Relaxed structures: Ca3Mn6SI17

A second S atom was put on I sites at different distances from the first, in S-doped CaMn2I6. All runs used one cell of 27 atoms, in which the atoms and the lattice relaxed.

Ca3Mn6SI17 (Cm), spin-polarized, relaxed in r2SCAN+rVV10:
{"group": "Cm", "cell": {"a": 15.743, "b": 12.511, "c": 9.995, "beta": 105.66}, "sites": [["Ca", "2a", 0.1648, 0.5, 0.3313], ["Ca", "2a", 0.3424, 0, 0.6643], ["Ca", "2a", 0.4969, 0.5, 0.9805], ["I", "2a", 0.0407, 0, 0.3173], ["I", "2a", 0.129, 0.5, 0.0129], ["I", "2a", 0.1902, 0.5, 0.6489], ["I", "2a", 0.3018, 0, 0.3463], ["I", "2a", 0.3705, 0, 0.981], ["I", "4b", 0.0267, 0.3216, 0.2988], ["I", "4b", 0.1415, 0.1751, 0.0337], ["I", "4b", 0.2028, 0.181, 0.634], ["I", "4b", 0.3086, 0.3281, 0.3705], ["I", "4b", 0.358, 0.3247, 0.9699], ["I", "4b", 0.4752, 0.1883, 0.7014], ["Mn", "4b", 0.1697, 0.1665, 0.3323], ["Mn", "4b", 0.335, 0.35, 0.6716], ["Mn", "4b", 0.4999, 0.1693, 0.9995], ["S", "2a", 0.429, 0.5, 0.694]]}

Ca3Mn6SI17 (Cm), spin-polarized, relaxed in rVV10:
{"group": "Cm", "cell": {"a": 15.634, "b": 12.584, "c": 9.968, "beta": 104.78}, "sites": [["Ca", "2a", 0.1652, 0.5, 0.3307], ["Ca", "2a", 0.3427, 0, 0.664], ["Ca", "2a", 0.4964, 0.5, 0.9805], ["I", "2a", 0.0386, 0, 0.3205], ["I", "2a", 0.1308, 0.5, 0.0114], ["I", "2a", 0.1885, 0.5, 0.6502], ["I", "2a", 0.3033, 0, 0.3445], ["I", "2a", 0.3687, 0, 0.9823], ["I", "4b", 0.0252, 0.322, 0.3007], ["I", "4b", 0.1426, 0.1744, 0.032], ["I", "4b", 0.2018, 0.1811, 0.6359], ["I", "4b", 0.3105, 0.3282, 0.3683], ["I", "4b", 0.3562, 0.3248, 0.9722], ["I", "4b", 0.477, 0.1879, 0.6994], ["Mn", "4b", 0.1694, 0.1662, 0.333], ["Mn", "4b", 0.3356, 0.3516, 0.6714], ["Mn", "4b", 0.4996, 0.1694, 0.9991], ["S", "2a", 0.43, 0.5, 0.6922]]}

Ca3Mn6S2I16 (C2/m), close pair, spin-polarized, relaxed in r2SCAN+rVV10:
{"group": "C2/m", "cell": {"a": 15.831, "b": 12.319, "c": 10.036, "beta": 106.04}, "sites": [["Ca", "2c", 0, 0, 0.5], ["Ca", "4i", 0.1596, 0.5, 0.8259], ["I", "4i", 0.0323, 0, 0.8151], ["I", "4i", 0.2109, 0.5, 0.1598], ["I", "8j", 0.0228, 0.3247, 0.8099], ["I", "8j", 0.1313, 0.1963, 0.5329], ["I", "8j", 0.1958, 0.1736, 0.1361], ["Mn", "4h", 0, 0.3584, 0.5], ["Mn", "8j", 0.1627, 0.1704, 0.8372], ["S", "4i", 0.0993, 0.5, 0.5295]]}

Ca3Mn6S2I16 (C2/m), close pair, spin-polarized, relaxed in rVV10:
{"group": "C2/m", "cell": {"a": 15.73, "b": 12.362, "c": 10.01, "beta": 105.14}, "sites": [["Ca", "2c", 0, 0, 0.5], ["Ca", "4i", 0.16, 0.5, 0.8265], ["I", "4i", 0.0305, 0, 0.8165], ["I", "4i", 0.2094, 0.5, 0.1637], ["I", "8j", 0.0212, 0.3253, 0.8123], ["I", "8j", 0.1323, 0.1975, 0.5303], ["I", "8j", 0.1941, 0.1733, 0.1378], ["Mn", "4h", 0, 0.3616, 0.5], ["Mn", "8j", 0.1625, 0.1707, 0.8365], ["S", "4i", 0.1019, 0.5, 0.5292]]}

Ca3Mn6S2I16 (Cm), middle pair, spin-polarized, relaxed in r2SCAN+rVV10:
{"group": "Cm", "cell": {"a": 15.813, "b": 12.308, "c": 10.008, "beta": 106.63}, "sites": [["Ca", "2a", 0.1541, 0.5, 0.3353], ["Ca", "2a", 0.346, 0, 0.6647], ["Ca", "2a", 0.5, 0.5, 0.0001], ["I", "2a", 0.1281, 0.5, 0.0188], ["I", "2a", 0.1853, 0.5, 0.6526], ["I", "2a", 0.3146, 0, 0.3474], ["I", "2a", 0.3719, 0, 0.9811], ["I", "4b", 0.0246, 0.3076, 0.2979], ["I", "4b", 0.1441, 0.1749, 0.0301], ["I", "4b", 0.2013, 0.1748, 0.6295], ["I", "4b", 0.2987, 0.3252, 0.3705], ["I", "4b", 0.3559, 0.325, 0.9699], ["I", "4b", 0.4754, 0.1924, 0.702], ["Mn", "4b", 0, 0.3278, 0.9999], ["Mn", "4b", 0.1685, 0.1503, 0.326], ["Mn", "4b", 0.3315, 0.3498, 0.6739], ["S", "2a", 0.0736, 0, 0.2988], ["S", "2a", 0.4264, 0.5, 0.7012]]}

Ca3Mn6S2I16 (Cm), middle pair, spin-polarized, relaxed in rVV10:
{"group": "Cm", "cell": {"a": 15.713, "b": 12.369, "c": 9.984, "beta": 105.78}, "sites": [["Ca", "2a", 0.0001, 0, 0.9998], ["Ca", "2a", 0.154, 0.5, 0.3358], ["Ca", "2a", 0.346, 0, 0.6643], ["I", "2a", 0.1298, 0.5, 0.018], ["I", "2a", 0.1835, 0.5, 0.6545], ["I", "2a", 0.3165, 0, 0.3456], ["I", "2a", 0.3703, 0, 0.9821], ["I", "4b", 0.0231, 0.3076, 0.3001], ["I", "4b", 0.1455, 0.1745, 0.0276], ["I", "4b", 0.2, 0.175, 0.6315], ["I", "4b", 0.2999, 0.325, 0.3685], ["I", "4b", 0.3546, 0.3256, 0.9724], ["I", "4b", 0.4769, 0.1923, 0.6999], ["Mn", "4b", 0, 0.3278, 0], ["Mn", "4b", 0.168, 0.1492, 0.3262], ["Mn", "4b", 0.332, 0.3508, 0.6738], ["S", "2a", 0.0732, 0, 0.3005], ["S", "2a", 0.4268, 0.5, 0.6993]]}

Ca3Mn6S2I16 (P1), far pair, spin-polarized, relaxed in r2SCAN+rVV10:
27
Lattice="-3.6361 -6.1875 6.9479 7.1703 0.0516 6.9413 -3.5877 6.2088 6.9886" pbc="T T T"
I -2.396 -4.037 5.107
I -2.203 3.953 5.202
I 1.144 -2.231 5.339
I -2.522 0.003 5.264
I 4.477 0.104 5.288
S 1.247 2.442 5.909
Mn 3.52 -2 6.998
Ca 0.02 0.174 6.983
Mn -3.567 2.099 6.978
Mn 3.336 2.183 7
I -1.316 -2.337 8.613
I -1.277 2.357 8.747
I 2.465 0.021 8.798
I -2.454 -0.037 12.077
I 1.164 -2.139 12.18
I 1.259 2.295 12.216
Mn 3.551 -2.06 13.85
Mn -3.531 -1.972 13.923
Ca -7.077 -0.02 13.913
Ca 0.025 0.082 13.918
Mn -3.675 1.845 13.886
S -4.493 -0.088 14.981
I 2.165 -4 15.511
I 2.561 0.048 15.623
I 2.313 4.104 15.632
I -1.331 2.181 15.655
I -1.321 -1.999 15.758

CaMn2I6 (C2/m), spin-polarized, relaxed in r2SCAN+rVV10:
{"group": "C2/m", "cell": {"a": 7.334, "b": 12.705, "c": 6.927, "beta": 90.01}, "sites": [["Ca", "2a", 0, 0, 0], ["I", "4i", 0.1471, 0.5, 0.755], ["I", "8j", 0.1764, 0.1764, 0.7552], ["Mn", "4g", 0, 0.3334, 0]]}

CaMn2I6 (C2/m), spin-polarized, relaxed in rVV10:
{"group": "C2/m", "cell": {"a": 7.375, "b": 12.774, "c": 6.855, "beta": 90.01}, "sites": [["Ca", "2a", 0, 0, 0], ["I", "4i", 0.1476, 0.5, 0.7499], ["I", "8j", 0.1762, 0.1762, 0.7499], ["Mn", "4g", 0, "1/3", 0]]}
